Relaxed structures: Al2PAs

Hydrostatic pressure was applied to Al2PAs. The atoms and the lattice relaxed at each pressure.

Al2PAs (P-4m2), relaxed in AM05 (ABINIT):
{"group": "P-4m2", "cell": {"a": 3.94, "c": 5.569}, "sites": [["Al", "2g", 0, 0.5, 0.2585], ["As", "1a", 0, 0, 0], ["P", "1c", 0.5, 0.5, 0.5]]}

Al2PAs (P-4m2), relaxed in MS0 (VASP):
{"group": "P-4m2", "cell": {"a": 3.951, "c": 5.589}, "sites": [["Al", "2g", 0, 0.5, 0.2587], ["As", "1a", 0, 0, 0], ["P", "1c", 0.5, 0.5, 0.5]]}

Al2PAs (P-4m2), at 2 GPa, relaxed in PBEsol (Quantum ESPRESSO):
{"group": "P-4m2", "cell": {"a": 3.909, "c": 5.525}, "sites": [["Al", "2g", 0, 0.5, 0.2589], ["As", "1a", 0, 0, 0], ["P", "1c", 0.5, 0.5, 0.5]]}

Al2PAs (P-4m2), at 2 GPa, relaxed in AM05 (ABINIT):
{"group": "P-4m2", "cell": {"a": 3.908, "c": 5.523}, "sites": [["Al", "2g", 0, 0.5, 0.2585], ["As", "1a", 0, 0, 0], ["P", "1c", 0.5, 0.5, 0.5]]}

Al2PAs (P-4m2), at 2 GPa, relaxed in MS0 (VASP):
{"group": "P-4m2", "cell": {"a": 3.921, "c": 5.547}, "sites": [["Al", "2g", 0, 0.5, 0.2588], ["As", "1a", 0, 0, 0], ["P", "1c", 0.5, 0.5, 0.5]]}

Al2PAs (P-4m2), at 4 GPa, relaxed in PBEsol (Quantum ESPRESSO):
{"group": "P-4m2", "cell": {"a": 3.881, "c": 5.484}, "sites": [["Al", "2g", 0, 0.5, 0.259], ["As", "1a", 0, 0, 0], ["P", "1c", 0.5, 0.5, 0.5]]}

Al2PAs (P-4m2), at 4 GPa, relaxed in AM05 (ABINIT):
{"group": "P-4m2", "cell": {"a": 3.88, "c": 5.482}, "sites": [["Al", "2g", 0, 0.5, 0.2586], ["As", "1a", 0, 0, 0], ["P", "1c", 0.5, 0.5, 0.5]]}

Al2PAs (P-4m2), at 4 GPa, relaxed in MS0 (VASP):
{"group": "P-4m2", "cell": {"a": 3.894, "c": 5.508}, "sites": [["Al", "2g", 0, 0.5, 0.2589], ["As", "1a", 0, 0, 0], ["P", "1c", 0.5, 0.5, 0.5]]}

Al2PAs (P-4m2), at 8 GPa, relaxed in r2SCAN (VASP):
{"group": "P-4m2", "cell": {"a": 3.836, "c": 5.422}, "sites": [["Al", "2g", 0, 0.5, 0.2586], ["As", "1a", 0, 0, 0], ["P", "1c", 0.5, 0.5, 0.5]]}

Al2PAs (P-4m2), at 8 GPa, relaxed in PBEsol (Quantum ESPRESSO):
{"group": "P-4m2", "cell": {"a": 3.832, "c": 5.412}, "sites": [["Al", "2g", 0, 0.5, 0.2592], ["As", "1a", 0, 0, 0], ["P", "1c", 0.5, 0.5, 0.5]]}

Al2PAs (P-4m2), at 8 GPa, relaxed in AM05 (ABINIT):
{"group": "P-4m2", "cell": {"a": 3.83, "c": 5.41}, "sites": [["Al", "2g", 0, 0.5, 0.2587], ["As", "1a", 0, 0, 0], ["P", "1c", 0.5, 0.5, 0.5]]}

Al2PAs (P-4m2), at 8 GPa, relaxed in MS0 (VASP):
{"group": "P-4m2", "cell": {"a": 3.846, "c": 5.44}, "sites": [["Al", "2g", 0, 0.5, 0.259], ["As", "1a", 0, 0, 0], ["P", "1c", 0.5, 0.5, 0.5]]}

Al2PAs (P-4m2), at 8 GPa, relaxed in LDA (SIESTA):
{"group": "P-4m2", "cell": {"a": 3.818, "c": 5.394}, "sites": [["Al", "2g", 0, 0.5, 0.2589], ["As", "1a", 0, 0, 0], ["P", "1c", 0.5, 0.5, 0.5]]}
